Relaxed structures: P6222 NbSi2(0001) on Fm-3m Pt(111)

1 cell of NbSi2(0001) on 3 of Pt(111), with [2-1-10] along [1-21]; the film is strained by +0.7% and +0.7% in the plane and −0.1% along its normal. The learned potential PET-MAD placed the film on the substrate, for up to three pairs of terminations. DFT then relaxed up to 6 Å on each side of the interface, with the rest of the substrate held and the rest of the film rigid, and the same atoms of each slab alone.

The interface (6 Nb, 18 Pt and 12 Si atoms), relaxed in r2SCAN+rVV10:
36
Lattice="0 4.8199 0 -4.1741 -2.4099 0 0 0 38.4" pbc="T T F"
Pt -2.781 -1.602 7.01
Pt -4.172 0.808 7.01
Pt -1.389 0.808 7.01
Pt -4.173 -0.803 9.301
Pt -1.391 -0.803 9.301
Pt -2.782 1.607 9.301
Pt -2.783 0 11.553
Pt 0 0 11.553
Pt -1.391 2.41 11.553
Pt -4.153 0.812 13.81
Pt -1.377 0.811 13.802
Pt -2.765 3.216 13.784
Pt -4.146 -0.752 16.058
Pt -1.414 -0.754 16.061
Pt -2.784 1.626 16.088
Pt -0.021 0.097 18.307
Pt -1.361 2.496 18.306
Pt -2.78 0.096 18.758
Si -1.253 0.031 20.529
Si -0.125 2.619 20.529
Nb -2.771 2.528 20.584
Si -2.15 -1.005 22.738
Si -3.409 1.242 22.739
Nb -0.692 1.324 22.719
Si -3.443 -1.034 24.922
Si -2.116 1.27 24.923
Nb -0.692 3.733 24.906
Si -4.109 0.123 27.101
Si -1.448 0.112 27.105
Nb -2.78 2.527 27.106
Si -2.113 -1.027 29.28
Si -3.444 1.266 29.279
Nb -0.693 1.325 29.269
Nb -0.689 3.738 31.386
Si -3.41 -1.1 31.453
Si -2.151 1.351 31.457

The strained slab of P6222 NbSi2(0001) alone (6 Nb and 12 Si atoms), relaxed in r2SCAN+rVV10:
18
Lattice="0 4.8199 0 -4.1741 -2.4099 0 0 0 24" pbc="T T F"
Si -1.319 0.136 6.486
Si -0.065 2.501 6.485
Nb -2.779 2.524 6.582
Si -2.135 -1.016 8.676
Si -3.427 1.247 8.677
Nb -0.694 1.321 8.755
Si -3.43 -1.038 10.906
Si -2.135 1.266 10.906
Nb -0.696 3.729 10.896
Si -4.113 0.119 13.085
Si -1.453 0.108 13.09
Nb -2.784 2.523 13.09
Si -2.117 -1.031 15.264
Si -3.448 1.262 15.264
Nb -0.697 1.321 15.253
Si -3.414 -1.104 17.437
Si -2.155 1.347 17.441
Nb -0.694 3.733 17.37
